Relaxed structures: Im-3m Fe(100) on P4/nmm PbClF(001)

2 cells of Fe(100) on 1 of PbClF(001), with [011] along [100]; the film is strained by +1.2% and +1.2% in the plane and −1.4% along its normal. The learned potential PET-MAD placed the film on the substrate, for up to three pairs of terminations. DFT then relaxed up to 6 Å on each side of the interface, with the rest of the substrate held and the rest of the film rigid, and the same atoms of each slab alone.

The interface (Cl6F6Fe18Pb6), relaxed in r2SCAN+rVV10:
36
Lattice="4.0876 0 0 0 4.0876 0 0 0 46.08" pbc="T T F"
Cl 2.05 0.005 6.704
Pb 4.081 2.035 7.789
F 0.001 0.006 9.286
F 2.046 2.047 9.282
Pb 2.044 0.002 10.768
Cl 0 2.044 11.835
Cl 2.044 0 13.976
Pb 0 2.044 15.021
F 0 0 16.502
F 2.044 2.044 16.502
Pb 2.044 0 17.984
Cl 0 2.044 19.029
Cl 2.044 0 21.17
Pb 0 2.045 22.207
F 0.001 0.001 23.706
F 2.042 2.045 23.705
Pb 2.044 0.002 25.16
Cl 4.087 2.045 26.22
Fe 3.063 1.025 28.41
Fe 1.029 3.079 28.41
Fe 1.028 1.024 29.763
Fe 3.061 3.079 29.763
Fe 3.071 1.035 31.165
Fe 1.017 3.069 31.165
Fe 1.023 1.029 32.58
Fe 3.065 3.075 32.58
Fe 3.066 1.03 33.981
Fe 1.022 3.074 33.981
Fe 1.022 1.03 35.389
Fe 3.066 3.074 35.389
Fe 3.066 1.03 36.797
Fe 1.022 3.074 36.797
Fe 1.022 1.03 38.205
Fe 3.066 3.074 38.205
Fe 3.066 1.03 39.613
Fe 1.022 3.074 39.613

The strained slab of Im-3m Fe(100) alone (Fe18), relaxed in r2SCAN+rVV10:
18
Lattice="4.0876 0 0 0 4.0876 0 0 0 25.6" pbc="T T F"
Fe 3.059 1.036 7.21
Fe 1.016 3.08 7.21
Fe 1.016 1.036 8.551
Fe 3.059 3.08 8.551
Fe 3.059 1.036 9.971
Fe 1.015 3.08 9.971
Fe 1.016 1.036 11.394
Fe 3.059 3.08 11.394
Fe 3.059 1.036 12.8
Fe 1.015 3.08 12.8
Fe 1.015 1.036 14.208
Fe 3.059 3.08 14.208
Fe 3.059 1.036 15.616
Fe 1.015 3.08 15.616
Fe 1.015 1.036 17.024
Fe 3.059 3.08 17.024
Fe 3.059 1.036 18.432
Fe 1.015 3.08 18.432
